Relaxed crystal structures

Rb2PdF6 (P63mc), relaxed in r2SCAN:
{"group": "P6_3mc", "cell": {"a": 5.973, "c": 9.683}, "sites": [["Rb", "2a", 0, 0, 0], ["Rb", "2b", "1/3", "2/3", 0.2293], ["Pd", "2b", "1/3", "2/3", 0.8478], ["F", "6c", 0.178, 0.822, 0.7387], ["F", "6c", 0.484, 0.516, 0.9627]]}

PdSnF8 (Imm2), relaxed in r2SCAN:
{"group": "Imm2", "cell": {"a": 6.943, "b": 6.458, "c": 5.763}, "sites": [["Pd", "2a", 0, 0, 0], ["Sn", "2b", 0, 0.5, 0.2973], ["F", "4d", 0, 0.3021, 0.0075], ["F", "4c", 0.2091, 0, 0.7597], ["F", "4c", 0.1995, 0, 0.2126], ["F", "4d", 0, 0.2676, 0.4948]]}

PdTiF8 (Imm2), relaxed in r2SCAN:
{"group": "Imm2", "cell": {"a": 6.765, "b": 6.422, "c": 5.783}, "sites": [["Pd", "2a", 0, 0, 0], ["Ti", "2b", 0, 0.5, 0.2873], ["F", "4d", 0, 0.3014, 0.0068], ["F", "4c", 0.215, 0, 0.7598], ["F", "4c", 0.1991, 0, 0.2189], ["F", "4d", 0, 0.2915, 0.477]]}

PdTiF8 (Imm2), relaxed in PBE:
{"group": "Imm2", "cell": {"a": 6.823, "b": 6.5, "c": 6.161}, "sites": [["Pd", "2a", 0, 0, 0], ["Ti", "2b", 0, 0.5, 0.2815], ["F", "4d", 0, 0.3018, 0.0107], ["F", "4c", 0.2133, 0, 0.7667], ["F", "4c", 0.199, 0, 0.2077], ["F", "4d", 0, 0.2931, 0.4604]]}
